Relaxed structures: RhCu2Al4

One point defect at a time was put into RhCu2Al4: Al vacancy (12-fold site); Al-on-Rh antisite; Cu-on-Rh antisite. The perfect cell has 42 atoms. Its lattice was held, and the atoms relaxed.

RhCu2Al4 (Cmmm), relaxed in r2SCAN+D3(BJ)-ATM:
{"group": "Cmmm", "cell": {"a": 6.065, "b": 8.051, "c": 4.044}, "sites": [["Al", "4e", 0.25, 0.25, 0], ["Al", "4h", 0.2246, 0.5, 0.5], ["Cu", "4j", 0, 0.2372, 0.5], ["Rh", "2a", 0, 0, 0]]}

A neutral Al vacancy (12-fold site) in RhCu2Al4 (Cmmm), 42-atom cell, relaxed in r2SCAN:
{"group": "P2/m", "cell": {"a": 8.075, "b": 8.12, "c": 9.982, "beta": 113.86}, "sites": [["Al", "1a", 0, 0, 0], ["Al", "1b", 0, 0.5, 0], ["Al", "1e", 0.5, 0.5, 0], ["Al", "2m", 0.1688, 0, 0.3362], ["Al", "2m", 0.3343, 0, 0.6749], ["Al", "2n", 0.1655, 0.5, 0.3327], ["Al", "2n", 0.3342, 0.5, 0.67], ["Al", "4o", 0.0939, 0.2498, 0.6852], ["Al", "4o", 0.2454, 0.2403, 0.9857], ["Al", "4o", 0.4261, 0.2503, 0.3489], ["Cu", "4o", 0.0943, 0.2507, 0.1655], ["Cu", "4o", 0.2358, 0.2508, 0.5], ["Cu", "4o", 0.4336, 0.2462, 0.8399], ["Rh", "1c", 0, 0, 0.5], ["Rh", "1f", 0, 0.5, 0.5], ["Rh", "2m", 0.3304, 0, 0.175], ["Rh", "2n", 0.3328, 0.5, 0.168]]}

A neutral Al vacancy (12-fold site) in RhCu2Al4 (Cmmm), 42-atom cell, relaxed in PBEsol:
{"group": "P2/m", "cell": {"a": 8.058, "b": 8.092, "c": 9.979, "beta": 113.81}, "sites": [["Al", "1b", 0, 0.5, 0], ["Al", "1d", 0.5, 0, 0], ["Al", "1e", 0.5, 0.5, 0], ["Al", "2m", 0.1583, 0, 0.3245], ["Al", "2m", 0.3326, 0, 0.6636], ["Al", "2n", 0.1638, 0.5, 0.3297], ["Al", "2n", 0.333, 0.5, 0.6672], ["Al", "4o", 0.0919, 0.2501, 0.6858], ["Al", "4o", 0.2392, 0.2392, 0.9848], ["Al", "4o", 0.4231, 0.2504, 0.3496], ["Cu", "4o", 0.0945, 0.2457, 0.1599], ["Cu", "4o", 0.2346, 0.2507, 0.4998], ["Cu", "4o", 0.4302, 0.2506, 0.8348], ["Rh", "1c", 0, 0, 0.5], ["Rh", "1f", 0, 0.5, 0.5], ["Rh", "2m", 0.3442, 0, 0.1748], ["Rh", "2n", 0.3348, 0.5, 0.1678]]}

A neutral Al vacancy (12-fold site) in RhCu2Al4 (Cmmm), 42-atom cell, relaxed in r2SCAN+D3(BJ)-ATM:
{"group": "P2/m", "cell": {"a": 8.051, "b": 8.088, "c": 9.949, "beta": 113.87}, "sites": [["Al", "1b", 0, 0.5, 0], ["Al", "1d", 0.5, 0, 0], ["Al", "1e", 0.5, 0.5, 0], ["Al", "2m", 0.1592, 0, 0.3252], ["Al", "2m", 0.3329, 0, 0.6639], ["Al", "2n", 0.1639, 0.5, 0.3298], ["Al", "2n", 0.3328, 0.5, 0.6673], ["Al", "4o", 0.0914, 0.2498, 0.6855], ["Al", "4o", 0.2401, 0.2403, 0.9852], ["Al", "4o", 0.4227, 0.2504, 0.3491], ["Cu", "4o", 0.0934, 0.2458, 0.1598], ["Cu", "4o", 0.236, 0.2508, 0.5001], ["Cu", "4o", 0.4289, 0.2506, 0.8344], ["Rh", "1c", 0, 0, 0.5], ["Rh", "1f", 0, 0.5, 0.5], ["Rh", "2m", 0.3438, 0, 0.1746], ["Rh", "2n", 0.335, 0.5, 0.1678]]}

A neutral Al-on-Rh antisite in RhCu2Al4 (Cmmm), 42-atom cell, relaxed in r2SCAN:
{"group": "Cmmm", "cell": {"a": 8.075, "b": 18.258, "c": 8.12}, "sites": [["Al", "2a", 0, 0, 0], ["Al", "4e", 0.25, 0.25, 0], ["Al", "4f", 0.25, 0.25, 0.5], ["Al", "8n", 0, 0.0963, 0.2629], ["Al", "8n", 0, 0.2434, 0.2511], ["Al", "8n", 0, 0.4251, 0.2509], ["Al", "8p", 0.2423, 0.4145, 0], ["Al", "8q", 0.2458, 0.4188, 0.5], ["Cu", "8o", 0.2323, 0, 0.243], ["Cu", "16r", 0.2383, 0.3332, 0.2502], ["Rh", "2d", 0, 0, 0.5], ["Rh", "4i", 0, 0.3321, 0], ["Rh", "4j", 0, 0.3347, 0.5]]}

A neutral Al-on-Rh antisite in RhCu2Al4 (Cmmm), 42-atom cell, relaxed in PBEsol:
{"group": "Cmmm", "cell": {"a": 8.058, "b": 18.26, "c": 8.092}, "sites": [["Al", "2a", 0, 0, 0], ["Al", "4e", 0.25, 0.25, 0], ["Al", "4f", 0.25, 0.25, 0.5], ["Al", "8n", 0, 0.0968, 0.264], ["Al", "8n", 0, 0.2431, 0.251], ["Al", "8n", 0, 0.4255, 0.2505], ["Al", "8p", 0.243, 0.4142, 0], ["Al", "8q", 0.2451, 0.419, 0.5], ["Cu", "8o", 0.2307, 0, 0.2427], ["Cu", "16r", 0.2371, 0.3332, 0.2504], ["Rh", "2d", 0, 0, 0.5], ["Rh", "4i", 0, 0.3321, 0], ["Rh", "4j", 0, 0.3347, 0.5]]}

A neutral Al-on-Rh antisite in RhCu2Al4 (Cmmm), 42-atom cell, relaxed in r2SCAN+D3(BJ)-ATM:
{"group": "Cmmm", "cell": {"a": 8.051, "b": 18.196, "c": 8.088}, "sites": [["Al", "2a", 0, 0, 0], ["Al", "4e", 0.25, 0.25, 0], ["Al", "4f", 0.25, 0.25, 0.5], ["Al", "8n", 0, 0.0964, 0.2626], ["Al", "8n", 0, 0.2432, 0.2511], ["Al", "8n", 0, 0.4253, 0.2508], ["Al", "8p", 0.2427, 0.4145, 0], ["Al", "8q", 0.2458, 0.4188, 0.5], ["Cu", "8o", 0.2323, 0, 0.2431], ["Cu", "16r", 0.2383, 0.3332, 0.2502], ["Rh", "2d", 0, 0, 0.5], ["Rh", "4i", 0, 0.3322, 0], ["Rh", "4j", 0, 0.3346, 0.5]]}

A neutral Cu-on-Rh antisite in RhCu2Al4 (Cmmm), 42-atom cell, relaxed in r2SCAN:
{"group": "Cmmm", "cell": {"a": 8.075, "b": 18.258, "c": 8.12}, "sites": [["Al", "4e", 0.25, 0.25, 0], ["Al", "4f", 0.25, 0.25, 0.5], ["Al", "8n", 0, 0.0931, 0.2539], ["Al", "8n", 0, 0.2427, 0.2507], ["Al", "8n", 0, 0.4251, 0.2495], ["Al", "8p", 0.2491, 0.4172, 0], ["Al", "8q", 0.2485, 0.4175, 0.5], ["Cu", "2a", 0, 0, 0], ["Cu", "8o", 0.2349, 0, 0.2473], ["Cu", "16r", 0.2383, 0.3338, 0.2492], ["Rh", "2d", 0, 0, 0.5], ["Rh", "4i", 0, 0.3332, 0], ["Rh", "4j", 0, 0.3344, 0.5]]}

A neutral Cu-on-Rh antisite in RhCu2Al4 (Cmmm), 42-atom cell, relaxed in PBEsol:
{"group": "Cmmm", "cell": {"a": 8.058, "b": 18.26, "c": 8.092}, "sites": [["Al", "4e", 0.25, 0.25, 0], ["Al", "4f", 0.25, 0.25, 0.5], ["Al", "8n", 0, 0.0936, 0.2544], ["Al", "8n", 0, 0.2424, 0.2507], ["Al", "8n", 0, 0.4256, 0.2493], ["Al", "8p", 0.2497, 0.417, 0], ["Al", "8q", 0.2481, 0.4176, 0.5], ["Cu", "2a", 0, 0, 0], ["Cu", "8o", 0.2335, 0, 0.2471], ["Cu", "16r", 0.2371, 0.3338, 0.2493], ["Rh", "2d", 0, 0, 0.5], ["Rh", "4i", 0, 0.3332, 0], ["Rh", "4j", 0, 0.3344, 0.5]]}

A neutral Cu-on-Rh antisite in RhCu2Al4 (Cmmm), 42-atom cell, relaxed in r2SCAN+D3(BJ)-ATM:
{"group": "Cmmm", "cell": {"a": 8.051, "b": 18.196, "c": 8.088}, "sites": [["Al", "4e", 0.25, 0.25, 0], ["Al", "4f", 0.25, 0.25, 0.5], ["Al", "8n", 0, 0.0932, 0.2536], ["Al", "8n", 0, 0.2425, 0.2507], ["Al", "8n", 0, 0.4253, 0.2495], ["Al", "8p", 0.2493, 0.4172, 0], ["Al", "8q", 0.2485, 0.4175, 0.5], ["Cu", "2a", 0, 0, 0], ["Cu", "8o", 0.2349, 0, 0.2473], ["Cu", "16r", 0.2383, 0.3338, 0.2492], ["Rh", "2d", 0, 0, 0.5], ["Rh", "4i", 0, 0.3332, 0], ["Rh", "4j", 0, 0.3344, 0.5]]}
